Relaxed structures from a DFT study of interstitial H at the 30° Shockley partial in Ge (Fd-3m)

They can include metastable forms and reference structures, such as a clean host or a free molecule. Learned potentials proposed many of the starting structures, and made any amorphous part.

The defect in the dipole's cell (Ge576H), relaxed in r2SCAN:
577
Lattice="21.4749 -19.7064 0.976 20.3655 19.7064 -0.8394 0 0 16.0607" pbc="T T T"
Ge 12.512 9.427 -0.34
Ge 28.772 10.248 -0.284
Ge 17.222 6.145 -0.165
Ge 26.495 6.96 -0.187
Ge 19.524 9.418 -0.153
Ge 26.471 9.41 -0.198
Ge 14.851 10.242 -0.221
Ge 14.876 12.715 -0.202
Ge 17.278 3.686 -0.094
Ge 24.245 3.682 -0.075
Ge 24.188 6.138 -0.134
Ge 19.545 6.958 -0.135
Ge 21.844 10.233 -0.148
Ge 21.852 12.693 -0.12
Ge 17.219 13.517 -0.13
Ge 24.168 13.512 -0.147
Ge 17.281 15.978 -0.053
Ge 24.207 15.971 -0.08
Ge 21.941 2.86 -0.05
Ge 19.622 16.808 -0.028
Ge 19.747 -0.416 0.088
Ge 15.199 0.405 0.074
Ge 22.047 0.403 0.066
Ge 12.934 -0.43 0.154
Ge 12.969 -2.902 0.287
Ge 26.879 -2.865 0.275
Ge 29.327 -6.947 0.428
Ge 10.746 -6.305 0.459
Ge 31.662 -6.086 0.527
Ge 10.74 -3.898 0.458
Ge 31.662 -3.59 0.47
Ge 8.409 -7.026 0.581
Ge 6.143 -2.894 0.698
Ge 34.037 -2.818 0.867
Ge 6.21 -0.408 0.871
Ge 3.956 0.43 0.969
Ge 41.314 -0.427 1.11
Ge 39.033 0.414 1.173
Ge 4.235 2.888 1.201
Ge 34.298 -0.37 1.327
Ge 6.603 3.689 1.28
Ge 6.649 6.157 1.369
Ge 34.565 3.754 1.487
Ge 34.583 6.195 1.538
Ge 8.997 6.943 1.58
Ge 11.346 10.273 1.64
Ge 32.252 3.005 1.712
Ge 13.711 6.139 1.746
Ge 29.942 7.039 1.7
Ge 29.934 9.47 1.708
Ge 9.601 -0.653 1.792
Ge 11.434 2.811 1.753
Ge 13.754 3.672 1.832
Ge 27.659 6.157 1.816
Ge 16.039 6.96 1.825
Ge 16.027 9.425 1.8
Ge 25.312 10.227 1.819
Ge 25.312 12.678 1.843
Ge 18.456 2.863 1.94
Ge 25.411 2.869 1.939
Ge 20.768 3.68 1.946
Ge 27.706 3.701 1.872
Ge 20.711 6.138 1.883
Ge 23.024 6.954 1.873
Ge 23 9.41 1.857
Ge 18.357 10.236 1.851
Ge 18.375 12.698 1.881
Ge 20.702 13.516 1.897
Ge 30.096 -0.389 2.029
Ge 20.757 15.976 1.972
Ge 23.079 16.806 1.952
Ge 16.286 -0.419 2.135
Ge 23.228 -0.418 2.079
Ge 11.749 0.384 2.134
Ge 18.585 0.408 2.093
Ge 25.517 0.411 2.054
Ge 18.768 -16.819 2.191
Ge 21.088 -15.987 2.17
Ge 21.14 -13.528 2.249
Ge 21.065 -3.692 2.213
Ge 16.421 -2.877 2.227
Ge 23.376 -2.874 2.22
Ge 16.523 -12.693 2.306
Ge 23.465 -12.709 2.264
Ge 16.523 -10.242 2.334
Ge 23.481 -10.246 2.298
Ge 18.834 -9.423 2.294
Ge 25.81 -9.432 2.346
Ge 18.811 -6.967 2.282
Ge 25.798 -6.967 2.326
Ge 14.172 -6.166 2.348
Ge 21.123 -6.149 2.271
Ge 14.128 -3.711 2.293
Ge 28.082 -3.678 2.325
Ge 28.127 -6.144 2.407
Ge 9.582 -3.01 2.432
Ge 30.403 -2.817 2.405
Ge 32.257 0.644 2.35
Ge 30.493 -10.277 2.511
Ge 11.894 -9.46 2.459
Ge 11.88 -7.022 2.481
Ge 32.841 -6.946 2.57
Ge 7.254 -6.217 2.608
Ge 7.276 -3.778 2.652
Ge 35.191 -6.16 2.773
Ge 7.579 0.376 2.8
Ge 35.237 -3.692 2.854
Ge 37.61 -2.896 2.939
Ge 2.852 -0.428 2.971
Ge 0.574 0.416 3.03
Ge 37.912 -0.439 3.168
Ge 35.654 0.392 3.259
Ge 7.801 2.824 3.27
Ge 35.7 2.877 3.445
Ge 10.175 6.082 3.624
Ge 33.43 7.005 3.567
Ge 10.172 3.585 3.686
Ge 31.105 3.882 3.695
Ge 31.09 6.29 3.7
Ge 12.51 6.94 3.725
Ge 12.513 9.425 3.678
Ge 28.781 10.252 3.743
Ge 26.5 6.969 3.831
Ge 26.474 9.421 3.818
Ge 14.852 10.239 3.796
Ge 14.874 12.71 3.819
Ge 14.948 2.856 3.885
Ge 28.872 2.891 3.875
Ge 17.27 3.68 3.926
Ge 24.248 3.686 3.942
Ge 17.215 6.142 3.853
Ge 24.194 6.142 3.882
Ge 19.539 6.956 3.883
Ge 19.522 9.417 3.864
Ge 21.843 10.234 3.868
Ge 21.858 12.695 3.896
Ge 17.214 13.516 3.89
Ge 24.177 13.514 3.868
Ge 24.226 15.974 3.933
Ge 28.918 0.419 4.016
Ge 21.945 2.863 3.965
Ge 17.272 15.978 3.973
Ge 19.61 16.806 3.992
Ge 19.782 -0.414 4.096
Ge 26.647 -0.41 4.093
Ge 15.074 0.402 4.124
Ge 22.076 0.407 4.079
Ge 22.226 -16.817 4.17
Ge 17.635 -15.985 4.222
Ge 24.563 -15.986 4.193
Ge 17.592 -3.697 4.235
Ge 19.894 -2.871 4.209
Ge 12.767 -0.454 4.233
Ge 17.671 -13.527 4.294
Ge 24.622 -13.524 4.276
Ge 19.986 -12.705 4.265
Ge 26.961 -12.713 4.342
Ge 19.994 -10.245 4.298
Ge 22.313 -9.427 4.302
Ge 15.344 -6.975 4.343
Ge 22.293 -6.968 4.288
Ge 17.649 -6.152 4.29
Ge 24.615 -6.153 4.317
Ge 24.561 -3.694 4.25
Ge 12.971 -2.902 4.31
Ge 26.876 -2.861 4.294
Ge 13.067 -10.269 4.433
Ge 26.987 -10.242 4.367
Ge 15.366 -9.426 4.351
Ge 29.335 -6.944 4.441
Ge 29.326 -9.429 4.489
Ge 10.698 -6.172 4.485
Ge 31.674 -6.09 4.538
Ge 10.682 -3.709 4.491
Ge 31.687 -3.595 4.476
Ge 8.401 -7.011 4.604
Ge 6.186 -2.926 4.707
Ge 6.405 -0.459 4.824
Ge 34.082 -2.852 4.862
Ge 4.103 0.407 4.942
Ge 32.32 0.639 4.921
Ge 34.468 -0.419 5.23
Ge 41.258 -0.428 5.156
Ge 38.982 0.412 5.227
Ge 4.256 2.877 5.207
Ge 6.617 3.681 5.276
Ge 6.657 6.151 5.373
Ge 34.59 3.769 5.474
Ge 34.591 6.206 5.549
Ge 32.292 2.989 5.602
Ge 9.002 6.941 5.59
Ge 29.953 7.019 5.745
Ge 29.94 9.455 5.738
Ge 11.345 10.274 5.655
Ge 11.403 2.794 5.784
Ge 13.699 6.127 5.767
Ge 27.661 6.156 5.832
Ge 16.031 6.953 5.844
Ge 16.023 9.42 5.818
Ge 25.311 10.223 5.838
Ge 30.279 -0.358 5.944
Ge 13.736 3.654 5.854
Ge 27.708 3.701 5.881
Ge 20.713 6.139 5.898
Ge 23.025 6.954 5.888
Ge 22.999 9.409 5.873
Ge 18.355 10.233 5.868
Ge 18.375 12.696 5.896
Ge 25.306 12.673 5.866
Ge 20.703 13.516 5.911
Ge 18.46 2.865 5.953
Ge 25.414 2.867 5.955
Ge 20.771 3.682 5.96
Ge 20.76 15.977 5.984
Ge 23.086 16.808 5.96
Ge 16.321 -0.421 6.104
Ge 23.226 -0.417 6.113
Ge 18.609 0.409 6.081
Ge 25.517 0.411 6.096
Ge 18.761 -16.819 6.214
Ge 21.082 -15.985 6.191
Ge 21.065 -3.691 6.23
Ge 16.425 -2.878 6.234
Ge 23.376 -2.872 6.237
Ge 21.136 -13.525 6.267
Ge 16.531 -12.688 6.316
Ge 23.461 -12.702 6.283
Ge 16.527 -10.238 6.348
Ge 23.483 -10.239 6.314
Ge 18.837 -9.421 6.311
Ge 18.811 -6.965 6.301
Ge 25.808 -6.957 6.34
Ge 21.124 -6.148 6.289
Ge 14.133 -3.715 6.314
Ge 28.109 -3.656 6.335
Ge 11.576 0.358 6.257
Ge 11.895 -9.466 6.444
Ge 25.813 -9.423 6.363
Ge 11.885 -7.029 6.442
Ge 14.177 -6.17 6.356
Ge 28.141 -6.129 6.418
Ge 30.445 -2.797 6.406
Ge 30.494 -10.278 6.525
Ge 32.837 -6.946 6.591
Ge 7.246 -6.222 6.638
Ge 9.549 -3 6.583
Ge 7.254 -3.785 6.706
Ge 35.186 -6.164 6.795
Ge 35.229 -3.699 6.885
Ge 2.9 -0.423 6.936
Ge 7.397 0.415 6.924
Ge 37.59 -2.89 6.96
Ge 0.611 0.415 7.012
Ge 37.791 -0.422 7.207
Ge 9.532 -0.647 7.257
Ge 35.509 0.435 7.298
Ge 7.765 2.848 7.304
Ge 35.665 2.904 7.467
Ge 10.166 6.088 7.644
Ge 33.429 7.009 7.579
Ge 10.154 3.593 7.708
Ge 31.173 3.7 7.695
Ge 31.136 6.158 7.698
Ge 12.504 6.943 7.743
Ge 12.511 9.427 7.693
Ge 26.498 6.957 7.847
Ge 26.472 9.408 7.834
Ge 14.85 10.241 7.814
Ge 28.775 10.243 7.757
Ge 14.873 12.712 7.838
Ge 14.962 2.854 7.898
Ge 28.883 2.886 7.876
Ge 17.277 3.687 7.939
Ge 17.221 6.147 7.868
Ge 24.19 6.137 7.898
Ge 19.543 6.958 7.898
Ge 19.523 9.418 7.88
Ge 21.843 10.234 7.885
Ge 21.85 12.693 7.914
Ge 17.214 13.521 7.903
Ge 24.166 13.513 7.886
Ge 29.094 0.438 7.98
Ge 21.944 2.86 7.981
Ge 24.248 3.682 7.956
Ge 17.273 15.984 7.985
Ge 24.205 15.971 7.953
Ge 19.615 16.809 8.005
Ge 19.749 -0.416 8.121
Ge 26.778 -0.403 8.069
Ge 15.196 0.405 8.107
Ge 22.05 0.403 8.101
Ge 22.233 -16.818 8.18
Ge 17.616 -15.987 8.24
Ge 24.571 -15.99 8.198
Ge 19.889 -2.872 8.225
Ge 12.933 -0.43 8.186
Ge 17.664 -13.528 8.312
Ge 24.626 -13.527 8.284
Ge 19.98 -12.706 8.283
Ge 19.995 -10.245 8.314
Ge 22.315 -9.425 8.318
Ge 22.3 -6.964 8.302
Ge 17.639 -6.151 8.307
Ge 24.623 -6.147 8.33
Ge 17.586 -3.694 8.252
Ge 24.573 -3.685 8.261
Ge 12.969 -2.902 8.318
Ge 26.894 -2.857 8.302
Ge 26.966 -12.721 8.351
Ge 13.049 -10.251 8.447
Ge 26.988 -10.248 8.38
Ge 15.36 -9.433 8.367
Ge 15.333 -6.98 8.361
Ge 29.324 -9.43 8.503
Ge 29.331 -6.945 8.457
Ge 10.747 -6.306 8.491
Ge 10.74 -3.898 8.489
Ge 31.681 -3.589 8.499
Ge 8.41 -7.03 8.617
Ge 31.663 -6.083 8.556
Ge 6.141 -2.892 8.731
Ge 34.058 -2.821 8.873
Ge 6.208 -0.407 8.905
Ge 3.953 0.43 9.004
Ge 41.283 -0.424 9.146
Ge 34.226 -0.363 9.217
Ge 38.99 0.409 9.216
Ge 4.233 2.888 9.233
Ge 6.602 3.69 9.311
Ge 6.648 6.157 9.399
Ge 34.542 3.758 9.508
Ge 34.58 6.194 9.563
Ge 8.996 6.944 9.611
Ge 32.275 2.878 9.704
Ge 29.97 6.987 9.72
Ge 29.947 9.431 9.734
Ge 11.344 10.277 9.672
Ge 9.601 -0.654 9.824
Ge 11.434 2.812 9.784
Ge 13.71 6.139 9.777
Ge 27.671 6.143 9.841
Ge 16.025 9.427 9.836
Ge 13.753 3.673 9.864
Ge 27.722 3.688 9.896
Ge 20.712 6.137 9.914
Ge 16.038 6.961 9.859
Ge 23.026 6.953 9.904
Ge 23.001 9.409 9.888
Ge 18.355 10.238 9.883
Ge 25.314 10.224 9.85
Ge 18.371 12.701 9.913
Ge 25.313 12.676 9.874
Ge 20.698 13.518 9.929
Ge 30.221 -0.346 10.046
Ge 18.457 2.863 9.97
Ge 25.425 2.862 9.962
Ge 20.771 3.679 9.976
Ge 20.752 15.978 10.004
Ge 23.075 16.807 9.983
Ge 23.262 -0.417 10.099
Ge 18.586 0.407 10.125
Ge 25.567 0.405 10.063
Ge 18.756 -16.822 10.225
Ge 21.08 -15.99 10.202
Ge 21.07 -3.69 10.242
Ge 23.383 -2.873 10.247
Ge 16.286 -0.421 10.166
Ge 11.748 0.384 10.166
Ge 21.136 -13.53 10.28
Ge 16.521 -12.696 10.335
Ge 23.462 -12.71 10.295
Ge 23.481 -10.246 10.328
Ge 18.835 -9.423 10.324
Ge 18.813 -6.967 10.311
Ge 21.126 -6.148 10.3
Ge 14.128 -3.714 10.323
Ge 28.099 -3.67 10.348
Ge 16.421 -2.878 10.258
Ge 16.524 -10.244 10.364
Ge 25.81 -9.43 10.375
Ge 25.802 -6.965 10.355
Ge 14.172 -6.17 10.379
Ge 28.13 -6.138 10.435
Ge 30.413 -2.79 10.422
Ge 30.491 -10.276 10.542
Ge 11.896 -9.469 10.489
Ge 11.881 -7.028 10.511
Ge 9.582 -3.011 10.463
Ge 32.405 0.591 10.549
Ge 32.836 -6.942 10.603
Ge 7.254 -6.218 10.641
Ge 7.276 -3.779 10.684
Ge 35.183 -6.147 10.808
Ge 7.581 0.377 10.831
Ge 35.223 -3.676 10.887
Ge 37.594 -2.884 10.974
Ge 2.838 -0.426 11.002
Ge 0.556 0.416 11.062
Ge 37.828 -0.421 11.215
Ge 35.535 0.409 11.23
Ge 7.801 2.826 11.301
Ge 35.664 2.884 11.471
Ge 33.427 6.991 11.597
Ge 10.172 3.587 11.717
Ge 31.125 3.797 11.683
Ge 10.175 6.084 11.655
Ge 31.104 6.221 11.733
Ge 12.512 9.428 11.708
Ge 12.509 6.943 11.756
Ge 26.478 9.413 11.846
Ge 14.848 10.248 11.829
Ge 28.788 10.235 11.763
Ge 14.948 2.855 11.915
Ge 28.874 2.877 11.909
Ge 17.216 6.141 11.884
Ge 24.2 6.137 11.909
Ge 19.539 6.955 11.912
Ge 26.508 6.96 11.855
Ge 19.522 9.416 11.893
Ge 21.843 10.234 11.898
Ge 14.866 12.723 11.853
Ge 21.858 12.695 11.925
Ge 17.209 13.521 11.921
Ge 24.177 13.514 11.897
Ge 28.959 0.411 12.004
Ge 21.952 2.861 11.993
Ge 17.271 3.679 11.955
Ge 24.257 3.679 11.966
Ge 17.264 15.983 12.002
Ge 24.226 15.974 11.961
Ge 19.602 16.809 12.024
Ge 19.794 -0.415 12.121
Ge 26.682 -0.413 12.117
Ge 22.092 0.404 12.098
Ge 22.219 -16.818 12.201
Ge 24.558 -15.987 12.224
Ge 19.896 -2.873 12.237
Ge 15.074 0.401 12.154
Ge 17.611 -15.993 12.254
Ge 17.663 -13.533 12.326
Ge 24.619 -13.526 12.306
Ge 19.979 -12.709 12.296
Ge 19.991 -10.248 12.328
Ge 22.311 -9.429 12.332
Ge 22.293 -6.969 12.318
Ge 17.649 -6.155 12.32
Ge 24.615 -6.155 12.346
Ge 17.593 -3.699 12.265
Ge 24.563 -3.695 12.278
Ge 12.971 -2.904 12.34
Ge 26.88 -2.866 12.316
Ge 12.767 -0.456 12.263
Ge 26.958 -12.714 12.372
Ge 26.985 -10.244 12.397
Ge 15.363 -9.433 12.382
Ge 15.343 -6.98 12.373
Ge 13.064 -10.281 12.464
Ge 29.323 -9.429 12.52
Ge 29.33 -6.946 12.471
Ge 10.7 -6.177 12.514
Ge 10.683 -3.713 12.521
Ge 31.663 -3.588 12.5
Ge 8.405 -7.024 12.629
Ge 31.663 -6.083 12.57
Ge 6.186 -2.925 12.735
Ge 34.04 -2.829 12.887
Ge 6.404 -0.458 12.851
Ge 4.103 0.409 12.967
Ge 34.34 -0.382 13.242
Ge 41.233 -0.425 13.187
Ge 4.256 2.878 13.236
Ge 38.947 0.413 13.258
Ge 6.616 3.681 13.306
Ge 6.657 6.152 13.403
Ge 34.573 3.76 13.52
Ge 34.586 6.199 13.585
Ge 9.002 6.943 13.62
Ge 32.256 3.027 13.683
Ge 11.344 10.279 13.686
Ge 11.403 2.794 13.813
Ge 13.699 6.127 13.796
Ge 29.957 7.005 13.763
Ge 16.024 9.421 13.846
Ge 29.942 9.443 13.761
Ge 13.736 3.654 13.883
Ge 27.708 3.696 13.912
Ge 20.715 6.137 13.926
Ge 27.662 6.151 13.863
Ge 16.031 6.953 13.873
Ge 23.028 6.952 13.914
Ge 23.001 9.407 13.901
Ge 18.355 10.233 13.896
Ge 25.312 10.221 13.864
Ge 18.376 12.696 13.922
Ge 25.307 12.672 13.893
Ge 20.704 13.516 13.939
Ge 30.12 -0.395 14.034
Ge 18.463 2.863 13.981
Ge 25.414 2.864 13.987
Ge 20.774 3.68 13.987
Ge 20.761 15.977 14.01
Ge 23.087 16.809 13.988
Ge 16.324 -0.422 14.131
Ge 23.229 -0.419 14.138
Ge 18.614 0.407 14.106
Ge 25.522 0.407 14.113
Ge 32.303 0.642 14.063
Ge 18.747 -16.82 14.245
Ge 21.072 -15.987 14.221
Ge 21.131 -13.528 14.297
Ge 16.525 -12.692 14.35
Ge 23.457 -12.706 14.313
Ge 23.478 -10.244 14.344
Ge 18.835 -9.423 14.341
Ge 18.81 -6.967 14.331
Ge 21.123 -6.15 14.319
Ge 14.134 -3.717 14.343
Ge 21.065 -3.692 14.259
Ge 16.426 -2.879 14.263
Ge 23.377 -2.875 14.264
Ge 11.576 0.358 14.286
Ge 16.524 -10.241 14.38
Ge 25.808 -9.431 14.393
Ge 25.798 -6.967 14.371
Ge 14.177 -6.172 14.385
Ge 28.085 -3.678 14.366
Ge 30.409 -2.819 14.441
Ge 11.896 -9.471 14.474
Ge 11.885 -7.033 14.473
Ge 28.127 -6.144 14.45
Ge 30.493 -10.276 14.555
Ge 32.835 -6.939 14.618
Ge 9.55 -3 14.611
Ge 7.247 -6.224 14.661
Ge 7.254 -3.787 14.732
Ge 35.178 -6.138 14.828
Ge 35.212 -3.661 14.911
Ge 37.588 -2.884 14.994
Ge 2.904 -0.423 14.959
Ge 0.616 0.416 15.03
Ge 7.398 0.415 14.952
Ge 9.532 -0.647 15.285
Ge 37.791 -0.422 15.262
Ge 35.495 0.409 15.343
Ge 7.766 2.849 15.334
Ge 35.66 2.883 15.504
H 32.572 0.631 15.604
Ge 33.425 7.01 15.616
Ge 10.155 3.594 15.738
Ge 31.134 3.771 15.748
Ge 10.167 6.088 15.674
Ge 31.113 6.211 15.76
Ge 12.505 6.943 15.772
Ge 14.963 2.854 15.926
Ge 28.865 2.892 15.923
Ge 28.984 0.432 16.038
Ge 26.701 -0.411 16.134
Ge 22.234 -16.817 16.207
Ge 24.572 -15.989 16.227
Ge 17.608 -15.99 16.274
Ge 17.66 -13.53 16.344
Ge 24.626 -13.527 16.313
Ge 19.978 -12.708 16.314
Ge 19.992 -10.248 16.345
Ge 22.312 -9.429 16.349
Ge 22.295 -6.968 16.333
Ge 17.639 -6.151 16.337
Ge 17.586 -3.694 16.282
Ge 24.561 -3.693 16.294
Ge 19.889 -2.873 16.255
Ge 26.966 -12.722 16.381
Ge 26.987 -10.249 16.411
Ge 15.359 -9.43 16.398
Ge 15.333 -6.979 16.392
Ge 24.616 -6.153 16.362
Ge 13.05 -10.25 16.482
Ge 29.324 -9.431 16.534
